Relaxed structures from a DFT study of Mg on Cu's site in Cu2O (Pn-3m)

They can include metastable forms and reference structures, such as a clean host or a free molecule. Learned potentials proposed many of the starting structures, and made any amorphous part.

A periodic cell (Cu79MgO40, charge +1), relaxed in HSE06:
120
Lattice="-8.5633 4.2816 8.5633 8.5633 -8.5633 4.2816 8.5633 4.2816 8.5633" pbc="T T T"
Cu 1.07 -1.046 1.073
O 2.173 -2.117 2.12
Cu 3.233 -1.037 3.199
Cu 1.074 1.072 3.232
O 8.52 -8.527 4.328
O 4.285 -4.363 4.328
O 0.021 -0.007 4.325
O 4.298 0.06 4.256
Cu 3.205 1.101 5.341
Cu 3.241 -3.238 5.381
Cu 7.369 -3.231 5.419
Cu 1.118 -1.071 5.385
Cu 5.316 -1.026 5.364
Cu -1.042 1.057 5.413
Cu 7.421 -7.52 5.457
Cu 5.315 -5.438 5.463
O 2.106 2.154 6.414
O 2.196 -2.139 6.457
O 6.345 -2.104 6.471
O -2.088 2.131 6.511
O 6.37 2.187 6.454
O 6.302 -6.551 6.602
Cu 9.687 -3.203 7.327
Cu 7.454 -5.404 7.534
Cu 1.116 -3.23 7.506
Cu 7.481 -1.053 7.493
Cu -3.205 1.04 7.522
Cu 5.305 1.115 7.538
Cu -5.314 3.198 7.474
Cu 3.178 3.216 7.485
Cu 7.466 3.248 7.517
Cu 5.327 -3.223 7.551
Cu -0.93 -1.059 7.619
Cu 3.221 -1.039 7.552
Cu 1.111 1.094 7.563
Cu -0.995 3.167 7.614
O 8.612 -4.255 8.454
O 8.613 -0.006 8.523
O 4.301 -4.332 8.634
O 4.241 0.068 8.648
O 0.097 0.04 8.703
O 0.111 4.172 8.733
Cu 9.633 -5.326 9.585
Cu 7.536 -3.22 9.563
Cu 11.738 -3.211 9.612
Cu 5.35 -1.056 9.641
Cu 9.64 -1.098 9.623
Cu 7.548 1.09 9.577
Cu -3.223 3.213 9.649
Cu 5.341 3.244 9.625
Cu 5.391 -5.388 9.703
Cu 3.251 -3.235 9.712
Cu -1.051 1.078 9.725
Cu 1.149 -1.071 9.752
Cu 3.212 1.075 9.84
Cu 1.124 3.085 9.909
O 6.483 2.179 10.643
O 6.444 -2.176 10.652
O 10.659 -2.188 10.73
O -2.19 2.125 10.747
O 2.218 -2.149 10.815
O 2.236 2.065 11.131
Cu 3.193 3.834 11.206
Cu 13.9 -3.226 11.739
Cu 7.502 -1.09 11.718
Cu 5.484 1.041 11.709
Cu 9.661 1.081 11.734
Cu -3.22 5.417 11.709
Cu 1.054 5.391 11.748
Cu 9.638 -3.29 11.845
Cu 1.081 -3.203 11.841
Cu 5.38 -3.221 11.759
Cu -1.168 -1.143 11.788
Cu 11.755 -1.11 11.786
Cu 3.265 -0.999 11.849
Cu -3.245 1.027 11.815
Cu -1.134 3.235 11.795
Cu 7.537 3.212 11.78
Cu 0.877 0.996 11.853
Cu 5.295 5.105 11.949
O 4.295 -4.271 12.839
O 12.81 -4.259 12.834
O 8.568 0 12.773
O -0.069 4.362 12.823
O -0.173 -0.08 12.925
O 4.245 0.244 12.854
O 4.188 3.874 12.95
Mg 3.218 1.898 13.106
Cu 11.756 -3.077 13.797
Cu 3.216 -3.197 13.905
Cu 7.514 -3.232 13.921
Cu 0.973 -1.119 13.95
Cu 9.622 -1.054 13.874
Cu 5.309 -0.918 13.873
Cu 7.582 1.062 13.929
Cu 0.937 3.285 13.949
Cu 3.228 5.181 13.93
Cu -1.133 5.42 13.917
Cu 5.551 3.185 14.028
O 2.176 2.143 14.754
O 6.388 -2.08 14.871
O 2.218 6.389 14.933
O 2.127 -2.138 14.977
O 10.706 -2.097 14.968
O 6.607 2.123 15.101
Cu 3.2 -1.061 16.037
Cu 7.484 -1.067 15.99
Cu 3.167 3.167 15.975
Cu 1.119 5.351 16.015
Cu 11.787 -1.076 16.092
Cu 5.433 1.076 16.091
O 8.592 -0.052 17.098
O 4.267 0.032 17.085
O 4.231 4.231 17.084
Cu 9.68 -1.103 18.172
Cu 5.319 -1.039 18.185
Cu 7.518 1.021 18.168
Cu 5.315 3.174 18.156
Cu 3.207 5.338 18.172
O 6.404 2.093 19.2

A periodic cell (Cu79MgO40, net moment 1 μB), relaxed in HSE06:
120
Lattice="-8.5633 4.2816 8.5633 8.5633 -8.5633 4.2816 8.5633 4.2816 8.5633" pbc="T T T"
Cu 1.111 -1.094 1.025
O 2.192 -2.161 2.092
Cu 1.351 1.15 3.05
Cu 3.228 -1.099 3.216
O 0.138 0.107 4.096
O 4.215 -4.353 4.285
O 4.243 -0.035 4.354
Cu 1.115 -0.995 5.246
Cu -0.962 1.106 5.238
Cu 7.557 -7.506 5.312
Cu 5.355 -5.384 5.328
Cu 3.178 -3.221 5.34
Cu 7.516 -3.252 5.402
Cu 5.333 -1.098 5.411
Cu 3.149 1.113 5.371
O 6.484 -6.428 6.371
O 2.127 -2.087 6.379
O -2.05 2.117 6.38
O 6.311 2.225 6.387
O 6.439 -2.155 6.455
O 2.085 2.172 6.504
Cu 1.061 -3.192 7.426
Cu -3.142 1.047 7.44
Cu -5.397 3.051 7.371
Cu 7.469 -5.33 7.5
Cu 5.347 -3.233 7.503
Cu -0.974 -0.972 7.5
Cu 3.195 -1.04 7.485
Cu 5.296 1.126 7.491
Cu -1.06 3.247 7.496
Cu 3.215 3.229 7.525
Cu 7.457 3.23 7.452
Cu 9.572 -3.204 7.557
Cu 7.476 -1.075 7.559
Cu 1.075 1.089 7.594
Cu 11.12 -5.316 8.036
O -4.233 4.026 8.42
O 4.276 -4.328 8.554
O 8.418 -4.219 8.646
O 4.249 0.039 8.576
O 4.341 4.278 8.558
O 0.05 0.002 8.681
O 8.543 -0.021 8.661
Cu 11.872 -3.313 9.357
Cu 5.386 -5.394 9.61
Cu 3.245 -3.229 9.636
Cu 9.681 -1.134 9.642
Cu -3.186 3.071 9.61
Cu 7.376 -3.134 9.707
Cu 1.145 -1.08 9.71
Cu 5.294 -1.011 9.685
Cu -1.052 1.053 9.73
Cu 3.162 1.099 9.654
Cu 7.458 1.057 9.722
Cu 5.361 3.189 9.674
Cu 0.998 3.275 9.65
Cu 9.486 -5.299 9.772
O 10.814 -2.281 10.584
O 2.055 2.157 10.712
O 2.247 -2.135 10.755
O 6.332 -2.067 10.801
O -2.154 2.092 10.792
O 6.38 2.118 10.806
Cu 5.335 -3.307 11.744
Cu 9.662 -3.212 11.74
Cu 13.958 -3.223 11.743
Cu 11.789 -1.167 11.708
Cu 9.672 1.073 11.739
Cu 3.162 3.227 11.745
Cu 7.544 3.254 11.732
Cu 1.023 5.372 11.746
Cu 5.378 5.365 11.712
Cu 1.135 -3.229 11.763
Cu -1.023 -1.104 11.805
Cu 7.478 -1.026 11.81
Cu -3.246 1.006 11.823
Cu 1.047 1.056 11.827
Cu -1.111 3.22 11.822
Cu -3.173 5.225 11.83
Cu 3.282 -1.034 11.86
Cu 5.337 1.044 11.937
O 8.594 0.033 12.835
O 4.26 4.321 12.766
O 8.509 -4.175 12.867
O 0.043 -0.065 12.927
O -0.069 4.352 12.85
O 4.291 -0.015 13.071
Cu 3.301 -3.433 13.764
Cu 5.397 3.326 13.834
Cu 3.142 5.335 13.842
Cu 11.791 -3.224 13.884
Cu 7.348 -3.131 13.905
Cu 1.278 -1.078 13.912
Cu 9.639 -1.072 13.891
Cu 3.128 1.213 13.869
Cu 7.582 1.191 13.867
Cu 0.983 3.271 13.929
Cu -1.161 5.414 13.916
Mg 4.523 -1.069 14.728
O 2.623 -2.066 14.818
O 10.694 -2.165 14.949
O 6.548 2.337 14.895
O 2.001 6.342 14.904
O 6.192 -2.103 14.956
O 2.037 2.197 15.006
Cu 7.405 -1.088 15.966
Cu 11.763 -1.094 16.028
Cu 5.486 1.262 15.956
Cu 3.194 3.224 16.032
Cu 0.986 5.307 16.067
O 4.411 -0.085 16.647
O 8.528 -0.012 17.009
O 4.335 4.254 17.072
O 0.034 8.531 17.075
Cu 5.334 -1.053 17.984
Cu 9.556 -1.097 18.107
Cu 7.508 1.064 18.129
Cu 5.394 3.182 18.158
Cu 3.25 5.304 18.156
O 6.475 2.133 19.245

A periodic cell (Cu79MgO40, charge +1), relaxed in DD-r2SCAN (12.1% exact exchange):
120
Lattice="-8.4975 4.2487 8.4975 8.4975 -8.4975 4.2487 8.4975 4.2487 8.4975" pbc="T T T"
Cu 1.045 -1.027 1.051
O 2.149 -2.088 2.085
Cu 3.204 -1.021 3.16
Cu 1.047 1.061 3.199
O 4.266 0.065 4.208
O 8.43 -8.45 4.287
O 4.242 -4.336 4.276
O 0.005 -0.015 4.282
Cu 3.217 -3.208 5.323
Cu 1.108 -1.06 5.331
Cu 5.27 -1.011 5.315
Cu 3.176 1.094 5.285
Cu 7.339 -7.458 5.415
Cu 5.254 -5.398 5.419
Cu 7.299 -3.198 5.374
Cu -1.047 1.043 5.367
O 2.188 -2.112 6.394
O 6.285 -2.078 6.422
O 2.081 2.133 6.351
O 6.315 2.171 6.384
O -2.069 2.119 6.466
O 6.222 -6.508 6.559
Cu 9.611 -3.196 7.259
Cu 1.115 -3.201 7.431
Cu 7.42 -1.03 7.424
Cu -5.267 3.168 7.398
Cu 3.152 3.201 7.397
Cu 7.394 3.23 7.444
Cu 7.377 -5.371 7.473
Cu 5.279 -3.2 7.487
Cu 3.191 -1.014 7.488
Cu -3.187 1.032 7.456
Cu 1.104 1.087 7.505
Cu 5.25 1.12 7.469
Cu -0.906 -1.043 7.566
Cu -0.977 3.136 7.563
O 8.537 -4.231 8.372
O 8.545 0.017 8.441
O 4.265 -4.31 8.557
O 4.189 0.094 8.581
O 0.106 0.046 8.65
O 0.132 4.128 8.668
Cu 9.551 -5.29 9.498
Cu 7.467 -3.198 9.466
Cu 11.639 -3.183 9.508
Cu 9.554 -1.081 9.529
Cu 7.476 1.099 9.483
Cu 5.275 3.228 9.535
Cu 5.352 -5.348 9.627
Cu 3.227 -3.22 9.632
Cu 5.29 -1.035 9.554
Cu -3.203 3.195 9.571
Cu 1.151 -1.062 9.687
Cu -1.036 1.08 9.661
Cu 3.18 1.087 9.783
Cu 1.122 3.058 9.858
O 6.376 -2.166 10.54
O 6.405 2.161 10.547
O 10.562 -2.173 10.622
O 2.21 -2.142 10.736
O -2.179 2.118 10.665
O 2.229 2.066 11.082
Cu 3.162 3.86 11.067
Cu 13.796 -3.195 11.616
Cu 7.42 -1.079 11.594
Cu 5.447 0.993 11.608
Cu 9.572 1.082 11.615
Cu -3.194 5.377 11.601
Cu 1.052 5.357 11.638
Cu 9.565 -3.273 11.74
Cu 1.065 -3.177 11.749
Cu 5.329 -3.202 11.652
Cu -1.168 -1.13 11.683
Cu 11.651 -1.102 11.671
Cu -3.229 1.022 11.715
Cu 0.842 1.002 11.74
Cu -1.118 3.214 11.704
Cu 7.454 3.182 11.68
Cu 3.244 -1.001 11.767
Cu 5.24 5.035 11.854
O 8.476 0.01 12.637
O 4.253 -4.237 12.733
O 12.705 -4.21 12.7
O -0.052 4.333 12.719
O -0.191 -0.074 12.818
O 4.204 0.24 12.768
O 4.139 3.797 12.828
Mg 3.19 1.896 12.984
Cu 11.653 -3.02 13.642
Cu 9.524 -1.032 13.732
Cu 3.178 -3.17 13.79
Cu 7.467 -3.216 13.798
Cu 0.94 -1.113 13.836
Cu 5.264 -0.913 13.765
Cu 7.518 1.065 13.803
Cu 3.204 5.113 13.794
Cu -1.121 5.382 13.794
Cu 5.531 3.189 13.909
Cu 0.912 3.255 13.869
O 2.159 2.105 14.634
O 6.345 -2.071 14.734
O 10.606 -2.055 14.82
O 2.221 6.333 14.787
O 2.092 -2.122 14.855
O 6.574 2.124 14.981
Cu 7.431 -1.06 15.842
Cu 3.129 3.13 15.849
Cu 3.169 -1.057 15.901
Cu 11.683 -1.055 15.944
Cu 1.118 5.316 15.865
Cu 5.406 1.075 15.954
O 8.534 -0.057 16.944
O 4.235 0.038 16.926
O 4.184 4.198 16.939
Cu 9.62 -1.1 18.005
Cu 5.275 -1.027 18.022
Cu 7.469 1.011 18.005
Cu 5.268 3.152 17.997
Cu 3.173 5.304 18.017
O 6.362 2.081 19.022

A periodic cell (Cu79MgO40, net moment 1 μB), relaxed in DD-r2SCAN (12.1% exact exchange):
120
Lattice="-8.4975 4.2487 8.4975 8.4975 -8.4975 4.2487 8.4975 4.2487 8.4975" pbc="T T T"
Cu 1.12 -1.081 1.016
O 2.197 -2.136 2.079
Cu 1.374 1.139 3.015
Cu 3.218 -1.072 3.196
O 0.149 0.139 4.055
O 4.173 -4.318 4.268
O 4.218 -0.006 4.329
Cu 1.111 -0.959 5.201
Cu -0.951 1.12 5.193
Cu 7.513 -7.444 5.269
Cu 5.32 -5.337 5.295
Cu 3.151 -3.18 5.308
Cu 3.119 1.13 5.33
Cu 7.46 -3.22 5.391
Cu 5.291 -1.065 5.385
O 6.453 -6.37 6.323
O 2.113 -2.041 6.332
O -2.03 2.111 6.341
O 6.243 2.231 6.338
O 6.389 -2.118 6.422
O 2.057 2.17 6.462
Cu -5.365 3.013 7.31
Cu 1.058 -3.146 7.367
Cu 3.178 -1.016 7.438
Cu -3.114 1.041 7.387
Cu 5.25 1.137 7.444
Cu -1.048 3.236 7.449
Cu 7.395 3.218 7.39
Cu 7.397 -5.267 7.46
Cu 5.304 -3.196 7.454
Cu 9.49 -3.18 7.515
Cu 7.421 -1.057 7.527
Cu -0.966 -0.949 7.468
Cu 3.189 3.205 7.478
Cu 1.067 1.092 7.556
Cu 10.981 -5.264 7.996
O -4.208 3.972 8.358
O 4.241 -4.294 8.489
O 4.225 0.05 8.527
O 8.33 -4.162 8.607
O 0.054 0.014 8.643
O 8.487 -0.02 8.625
Cu 11.793 -3.286 9.258
Cu 5.342 -5.349 9.543
Cu 3.227 -3.2 9.567
Cu 9.629 -1.128 9.582
Cu 5.256 -0.987 9.642
Cu 3.135 1.096 9.593
Cu -3.162 3.041 9.55
Cu 5.328 3.174 9.602
Cu 0.992 3.257 9.591
Cu 9.385 -5.237 9.728
Cu 7.303 -3.084 9.666
Cu 1.147 -1.062 9.656
Cu -1.04 1.055 9.687
Cu 7.41 1.057 9.67
O 10.762 -2.279 10.496
O 2.029 2.138 10.647
O 2.248 -2.111 10.686
O -2.137 2.086 10.74
O 6.339 2.12 10.734
O 6.274 -2.031 10.767
Cu 11.713 -1.163 11.618
Cu 7.495 3.253 11.644
Cu 5.35 5.332 11.62
Cu 5.291 -3.293 11.674
Cu 1.142 -3.202 11.679
Cu 9.612 -3.186 11.652
Cu 13.869 -3.186 11.658
Cu -0.999 -1.089 11.74
Cu 7.428 -0.992 11.745
Cu 9.612 1.087 11.657
Cu 3.137 3.203 11.664
Cu -3.104 5.18 11.747
Cu 1.019 5.337 11.663
Cu 3.279 -1.012 11.772
Cu -3.225 1.004 11.756
Cu 1.04 1.047 11.769
Cu -1.101 3.211 11.759
Cu 5.316 1.047 11.857
O 12.818 -4.247 12.736
O 4.233 4.297 12.664
O 8.459 -4.13 12.773
O 8.538 0.067 12.752
O -0.062 4.337 12.774
O 0.052 -0.068 12.871
O 4.284 -0.01 12.977
Cu 3.261 -3.432 13.67
Cu 3.11 1.221 13.734
Cu 5.356 3.314 13.737
Cu 3.112 5.297 13.729
Cu 11.707 -3.195 13.771
Cu 7.307 -3.091 13.793
Cu 1.292 -1.069 13.835
Cu 9.57 -1.047 13.789
Cu 7.532 1.217 13.778
Cu 0.974 3.247 13.839
Cu -1.162 5.392 13.818
Mg 4.491 -1.058 14.626
O 2.64 -2.044 14.724
O 6.157 -2.076 14.832
O 10.614 -2.149 14.828
O 6.493 2.339 14.805
O 1.968 6.285 14.784
O 2.02 2.164 14.893
Cu 7.361 -1.071 15.834
Cu 11.671 -1.085 15.901
Cu 5.433 1.276 15.871
Cu 3.172 3.186 15.908
Cu 0.973 5.263 15.955
O 4.354 -0.095 16.495
O 8.468 0.002 16.871
O 4.306 4.214 16.937
O 0.043 8.462 16.939
Cu 5.275 -1.037 17.833
Cu 9.476 -1.084 17.963
Cu 7.459 1.071 17.988
Cu 5.363 3.157 18.02
Cu 3.235 5.257 18.021
O 6.446 2.134 19.108

A periodic cell (Cu79MgO40, charge +1), relaxed in r2SCAN:
120
Lattice="-8.4939 4.2469 8.4939 8.4939 -8.4939 4.2469 8.4939 4.2469 8.4939" pbc="T T T"
Cu 1.029 -1.017 1.052
O 2.143 -2.075 2.08
Cu 3.202 -1.019 3.161
Cu 1.032 1.054 3.208
O 4.272 0.061 4.208
O 8.408 -8.434 4.291
O 4.237 -4.333 4.263
O -0.008 -0.028 4.286
Cu 3.222 -3.202 5.316
Cu 1.109 -1.062 5.33
Cu 5.273 -1.011 5.319
Cu 3.18 1.087 5.286
Cu 7.319 -7.444 5.424
Cu 5.24 -5.389 5.422
Cu 7.299 -3.186 5.384
Cu -1.063 1.034 5.369
O 2.197 -2.107 6.392
O 6.285 -2.07 6.436
O 2.082 2.12 6.355
O 6.329 2.161 6.37
O -2.062 2.127 6.474
O 6.197 -6.501 6.569
Cu 9.613 -3.211 7.271
Cu 1.122 -3.199 7.424
Cu 7.425 -1.013 7.424
Cu -3.188 1.031 7.449
Cu -5.259 3.16 7.39
Cu 3.16 3.206 7.374
Cu 7.388 3.232 7.438
Cu 7.364 -5.375 7.482
Cu 5.28 -3.205 7.487
Cu 3.192 -1.001 7.487
Cu 1.105 1.078 7.512
Cu 5.252 1.127 7.46
Cu -0.898 -1.046 7.566
Cu -0.962 3.131 7.572
O 8.532 -4.241 8.379
O 8.538 0.046 8.441
O 4.262 -4.317 8.552
O 4.181 0.116 8.578
O 0.105 0.042 8.658
O 0.157 4.119 8.666
Cu 9.549 -5.296 9.505
Cu 7.458 -3.201 9.458
Cu 11.636 -3.179 9.488
Cu 9.545 -1.064 9.519
Cu 7.454 1.12 9.478
Cu 5.248 3.238 9.531
Cu 5.353 -5.341 9.63
Cu 3.225 -3.228 9.628
Cu 5.275 -1.023 9.551
Cu -3.202 3.204 9.573
Cu 1.153 -1.062 9.697
Cu -1.023 1.09 9.673
Cu 3.177 1.099 9.794
Cu 1.131 3.056 9.878
O 6.353 -2.176 10.522
O 6.366 2.158 10.549
O 10.552 -2.169 10.598
O 2.213 -2.151 10.737
O -2.177 2.129 10.668
Cu 3.167 3.876 11.041
O 2.239 2.067 11.108
Cu 5.313 -3.208 11.642
Cu 13.805 -3.18 11.592
Cu 7.393 -1.077 11.567
Cu 5.447 0.937 11.598
Cu 9.557 1.085 11.594
Cu 1.076 5.349 11.624
Cu -3.184 5.368 11.595
Cu 9.572 -3.275 11.726
Cu -1.162 -1.117 11.682
Cu 11.64 -1.101 11.654
Cu -3.231 1.03 11.709
Cu 0.81 1.015 11.711
Cu -1.092 3.205 11.706
Cu 7.421 3.174 11.686
Cu 1.058 -3.171 11.754
Cu 3.25 -1.016 11.773
Cu 5.231 5.009 11.851
O 8.454 0.011 12.605
O 4.241 -4.235 12.734
O 12.706 -4.19 12.665
O -0.018 4.32 12.718
O -0.192 -0.066 12.826
O 4.195 0.225 12.786
O 4.13 3.761 12.817
Mg 3.191 1.889 12.985
Cu 11.644 -3.002 13.612
Cu 9.501 -1.03 13.699
Cu 3.165 -3.17 13.793
Cu 7.479 -3.226 13.787
Cu 0.922 -1.12 13.846
Cu 5.264 -0.926 13.767
Cu 7.506 1.064 13.783
Cu 3.206 5.091 13.773
Cu -1.095 5.373 13.78
Cu 0.907 3.244 13.911
Cu 5.561 3.23 13.902
O 2.167 2.077 14.644
O 6.353 -2.085 14.72
O 10.592 -2.031 14.792
O 2.237 6.324 14.763
O 2.08 -2.125 14.863
O 6.578 2.125 14.972
Cu 7.434 -1.065 15.826
Cu 1.125 5.318 15.844
Cu 3.169 -1.075 15.913
Cu 11.668 -1.037 15.92
Cu 3.119 3.12 15.856
Cu 5.423 1.07 15.95
O 8.536 -0.061 16.928
O 4.244 0.034 16.915
O 4.175 4.201 16.932
Cu 9.63 -1.106 17.981
Cu 5.287 -1.03 18.009
Cu 7.477 1.013 17.988
Cu 5.266 3.157 17.985
Cu 3.166 5.311 18.007
O 6.378 2.096 19.002
